Relaxed point defects in TaSc4C4 (C2/m)

Each is one defect in a periodic cell, named by the atoms that it adds and removes. Nearby atoms may have rearranged, and its site needn't be the most stable one. Unless it was free, the lattice is the bulk crystal's, which may come from another functional.

O in place of one C atom (C31OSc32Ta8, net moment 7.8 μB), relaxed in r2SCAN:
72
Lattice="3.9958 -6.5371 -6.9923 -3.9958 -6.5371 6.9923 -2.8918 0 -13.9299" pbc="T T T"
Sc 0.069 -6.537 -15.244
C -1.501 -8.178 -14.635
C -1.501 -4.897 -14.635
Ta -2.893 -6.537 -13.926
C 1.155 -6.537 -13.248
Sc -0.416 -8.173 -12.647
Sc -0.416 -4.902 -12.647
C -1.891 -9.855 -11.882
C -1.898 -6.537 -11.89
C -1.891 -3.219 -11.882
Sc 2.206 -6.537 -11.253
Sc -3.186 -11.466 -11.235
Sc -3.219 -8.182 -11.222
Sc -3.219 -4.893 -11.222
Sc -3.186 -1.608 -11.235
Sc -1.112 -9.804 -9.666
Sc -1.125 -6.537 -9.671
Sc -1.112 -3.271 -9.666
C -2.441 -11.457 -9.033
C -2.447 -8.176 -9.001
C 3.018 -6.537 -9.014
C -2.447 -4.899 -9.001
C -2.441 -1.618 -9.033
Sc -3.921 -9.81 -8.257
Sc 1.493 -8.19 -8.286
Sc -3.928 -6.537 -8.255
Sc 1.493 -4.885 -8.286
Sc -3.921 -3.265 -8.257
C -0.055 -9.802 -7.661
C -0.064 -6.537 -7.674
C -0.055 -3.273 -7.661
C -5.504 -8.152 -7.633
C -5.504 -4.922 -7.633
Ta 3.919 -6.537 -7.163
Ta -1.442 -8.177 -6.964
Ta -1.442 -4.897 -6.964
Ta -1.444 -11.441 -6.944
Ta -1.444 -1.633 -6.944
C -2.851 -9.803 -6.26
C 2.617 -8.147 -6.284
C 2.617 -4.927 -6.284
C -2.851 -3.271 -6.26
C -2.876 -6.537 -6.234
Sc 1.035 -9.801 -5.672
Sc -4.393 -8.182 -5.668
Sc 1.031 -6.537 -5.68
Sc -4.393 -4.892 -5.668
Sc 1.035 -3.274 -5.672
C -0.461 -11.44 -4.927
C -0.451 -8.172 -4.929
C -0.451 -4.903 -4.929
C -0.461 -1.634 -4.927
O -5.839 -6.537 -4.766
Sc -1.785 -9.794 -4.255
Sc -1.77 -6.537 -4.253
Sc -1.785 -3.28 -4.255
Sc 0.345 -11.413 -2.738
Sc 0.334 -8.166 -2.707
Sc 0.334 -4.908 -2.707
Sc 0.345 -1.661 -2.738
Sc -5.089 -6.537 -2.638
C -0.995 -9.809 -2.037
C -0.994 -6.537 -2.033
C -0.995 -3.266 -2.037
Sc -2.478 -8.168 -1.278
Sc -2.478 -4.907 -1.278
C -4.049 -6.537 -0.671
Ta -0.006 -9.814 -0.013
Ta -0.006 -3.26 -0.013
C -1.391 -8.179 0.712
C -1.391 -4.895 0.712
Sc -2.96 -6.537 1.322
